Relaxed structures from a DFT study of the Rh adatom on Al/Rh-terminated CsCl-type RhAl(110)

They can include metastable forms and reference structures, such as a clean host or a free molecule. Learned potentials proposed many of the starting structures, and made any amorphous part.

A slab (Al40Rh41), relaxed in r2SCAN with the first 32 atoms held:
81
Lattice="5.9571 -8.4246 0 5.9571 8.4246 0 0 0 23" pbc="T T F"
Al 4.468 -6.318 6.5
Rh 2.978 -4.212 6.5
Rh 5.957 -4.212 6.5
Al 1.489 -2.106 6.5
Al 4.468 -2.106 6.5
Al 7.446 -2.106 6.5
Rh 0 0 6.5
Rh 2.978 0 6.5
Rh 5.957 0 6.5
Rh 8.936 0 6.5
Al 1.489 2.106 6.5
Al 4.468 2.106 6.5
Al 7.446 2.106 6.5
Rh 2.978 4.212 6.5
Rh 5.957 4.212 6.5
Al 4.468 6.318 6.5
Rh 5.957 -6.318 8.606
Al 4.468 -4.212 8.606
Al 7.446 -4.212 8.606
Rh 2.978 -2.106 8.606
Rh 5.957 -2.106 8.606
Rh 8.936 -2.106 8.606
Al 1.489 0 8.606
Al 4.468 0 8.606
Al 7.446 0 8.606
Al 10.425 0 8.606
Rh 2.978 2.106 8.606
Rh 5.957 2.106 8.606
Rh 8.936 2.106 8.606
Al 4.468 4.212 8.606
Al 7.446 4.212 8.606
Rh 5.957 6.318 8.606
Al 4.472 -6.319 10.71
Al 7.442 -6.318 10.71
Rh 2.98 -4.213 10.702
Rh 5.957 -4.21 10.698
Al 1.489 -2.104 10.707
Al 4.468 -2.108 10.707
Al 7.446 -2.108 10.707
Al 10.425 -2.104 10.707
Rh 2.977 0.001 10.702
Rh 5.957 -0.004 10.699
Rh 8.937 0.001 10.702
Al 4.467 2.106 10.7
Al 7.447 2.106 10.7
Rh 2.977 4.211 10.702
Rh 5.957 4.216 10.699
Rh 5.957 8.422 10.698
Rh 5.957 -6.319 12.77
Rh 2.979 -2.106 12.77
Rh 5.957 -2.117 12.774
Rh 8.936 -2.106 12.77
Al 4.473 -0.004 12.83
Al 7.441 -0.004 12.83
Rh 2.982 2.106 12.773
Rh 5.957 2.106 12.76
Rh 8.932 2.106 12.773
Al 4.473 4.216 12.83
Al 7.441 4.216 12.83
Rh 5.957 6.329 12.774
Al 4.473 -4.211 12.853
Al 7.441 -4.212 12.853
Al 1.484 -0.001 12.853
Al 10.43 -0.001 12.853
Rh 3.011 -0.021 14.825
Rh 5.957 -0.004 14.822
Rh 8.903 -0.021 14.826
Rh 3.011 4.233 14.825
Rh 5.957 4.216 14.822
Rh 8.903 4.233 14.826
Rh 5.957 -4.199 14.859
Rh 5.957 8.411 14.859
Al 4.484 -2.123 14.982
Al 7.431 -2.122 14.982
Al 1.608 2.106 14.954
Al 4.501 2.106 14.977
Al 7.413 2.106 14.977
Al 10.306 2.106 14.953
Al 4.483 6.334 14.982
Al 7.431 6.334 14.982
Rh 5.957 -6.319 16.612

A slab (Al40Rh41), relaxed in r2SCAN with the first 32 atoms held:
81
Lattice="5.9571 -8.4246 0 5.9571 8.4246 0 0 0 23" pbc="T T F"
Al 4.468 -6.318 6.5
Rh 2.978 -4.212 6.5
Rh 5.957 -4.212 6.5
Al 1.489 -2.106 6.5
Al 4.468 -2.106 6.5
Al 7.446 -2.106 6.5
Rh 0 0 6.5
Rh 2.978 0 6.5
Rh 5.957 0 6.5
Rh 8.936 0 6.5
Al 1.489 2.106 6.5
Al 4.468 2.106 6.5
Al 7.446 2.106 6.5
Rh 2.978 4.212 6.5
Rh 5.957 4.212 6.5
Al 4.468 6.318 6.5
Rh 5.957 -6.318 8.606
Al 4.468 -4.212 8.606
Al 7.446 -4.212 8.606
Rh 2.978 -2.106 8.606
Rh 5.957 -2.106 8.606
Rh 8.936 -2.106 8.606
Al 1.489 0 8.606
Al 4.468 0 8.606
Al 7.446 0 8.606
Al 10.425 0 8.606
Rh 2.978 2.106 8.606
Rh 5.957 2.106 8.606
Rh 8.936 2.106 8.606
Al 4.468 4.212 8.606
Al 7.446 4.212 8.606
Rh 5.957 6.318 8.606
Al 4.473 -6.319 10.713
Rh 5.959 -4.215 10.704
Al 4.466 -2.108 10.705
Al 7.446 -2.106 10.706
Rh 0.002 0.002 10.698
Rh 2.976 0.002 10.698
Rh 5.956 -0.001 10.694
Rh 8.937 -0.001 10.694
Al 1.489 2.106 10.715
Al 4.463 2.105 10.713
Al 7.446 2.104 10.706
Rh 2.977 4.21 10.704
Rh 5.958 4.21 10.7
Rh 8.935 4.21 10.7
Al 4.469 6.317 10.705
Al 7.446 6.315 10.707
Rh 5.964 -6.33 12.799
Al 4.463 -4.215 12.829
Al 7.446 -4.214 12.847
Rh 2.985 -2.104 12.768
Rh 5.96 -2.1 12.767
Rh 8.933 -2.1 12.767
Al 1.489 -0.01 12.829
Al 4.474 -0.002 12.823
Al 7.446 0.002 12.832
Al 10.419 -0.002 12.823
Rh 2.971 2.095 12.799
Rh 5.957 2.1 12.769
Rh 8.936 2.1 12.769
Al 4.472 4.21 12.829
Al 7.446 4.214 12.84
Rh 5.951 6.321 12.768
Rh 5.927 -4.172 14.822
Rh 5.947 0.001 14.82
Rh 8.945 0.001 14.82
Rh 5.954 4.198 14.826
Rh 8.939 4.198 14.826
Rh 3.009 4.252 14.822
Rh 2.952 -0.059 14.858
Rh 5.984 8.365 14.858
Al 4.483 -6.327 14.981
Al 4.437 -2.099 14.986
Al 7.446 -2.099 14.965
Al 4.453 2.098 14.981
Al 7.446 2.106 14.977
Al 4.499 6.325 14.986
Al 7.446 -6.184 15.066
Al 7.446 6.265 15.062
Rh 1.489 0.675 16.804

A slab (Al40Rh41), relaxed in r2SCAN with the first 32 atoms held:
81
Lattice="5.9571 -8.4246 0 5.9571 8.4246 0 0 0 23" pbc="T T F"
Al 4.468 -6.318 6.5
Rh 2.978 -4.212 6.5
Rh 5.957 -4.212 6.5
Al 1.489 -2.106 6.5
Al 4.468 -2.106 6.5
Al 7.446 -2.106 6.5
Rh 0 0 6.5
Rh 2.978 0 6.5
Rh 5.957 0 6.5
Rh 8.936 0 6.5
Al 1.489 2.106 6.5
Al 4.468 2.106 6.5
Al 7.446 2.106 6.5
Rh 2.978 4.212 6.5
Rh 5.957 4.212 6.5
Al 4.468 6.318 6.5
Rh 5.957 -6.318 8.606
Al 4.468 -4.212 8.606
Al 7.446 -4.212 8.606
Rh 2.978 -2.106 8.606
Rh 5.957 -2.106 8.606
Rh 8.936 -2.106 8.606
Al 1.489 0 8.606
Al 4.468 0 8.606
Al 7.446 0 8.606
Al 10.425 0 8.606
Rh 2.978 2.106 8.606
Rh 5.957 2.106 8.606
Rh 8.936 2.106 8.606
Al 4.468 4.212 8.606
Al 7.446 4.212 8.606
Rh 5.957 6.318 8.606
Al 4.473 -6.318 10.713
Rh 2.98 -4.212 10.694
Rh 5.959 -4.214 10.698
Al 1.489 -2.106 10.706
Al 4.469 -2.105 10.706
Al 7.446 -2.103 10.707
Al 10.423 -2.105 10.706
Rh 0.002 0.002 10.704
Rh 2.977 0.002 10.704
Rh 5.958 0.002 10.7
Rh 8.935 0.002 10.7
Al 1.489 2.106 10.715
Al 4.463 2.107 10.713
Al 7.446 2.108 10.706
Rh 2.976 4.21 10.698
Rh 5.956 4.213 10.694
Rh 5.964 -6.308 12.799
Al 4.462 -4.211 12.823
Al 7.446 -4.203 12.829
Rh 2.976 -2.112 12.767
Rh 5.951 -2.109 12.768
Rh 8.942 -2.109 12.768
Al 1.489 0.002 12.847
Al 4.472 0.002 12.829
Al 7.446 -0.003 12.84
Al 10.421 0.002 12.829
Rh 2.972 2.117 12.799
Rh 5.957 2.112 12.77
Rh 8.936 2.112 12.77
Al 4.474 4.214 12.823
Al 7.446 4.21 12.831
Rh 5.96 6.312 12.767
Rh 2.988 -4.214 14.82
Rh 3.009 -0.04 14.822
Rh 5.954 0.014 14.827
Rh 8.939 0.014 14.827
Rh 11.884 -0.04 14.822
Rh 5.948 4.21 14.82
Rh 5.984 -4.154 14.858
Rh 8.909 -4.154 14.858
Al 4.483 -6.31 14.981
Al 4.499 -2.114 14.986
Al 10.394 -2.114 14.986
Al 4.452 2.114 14.981
Al 7.446 2.106 14.977
Al 7.446 6.311 14.965
Al 7.446 -2.053 15.062
Al 1.489 1.972 15.065
Rh 7.446 -4.89 16.804
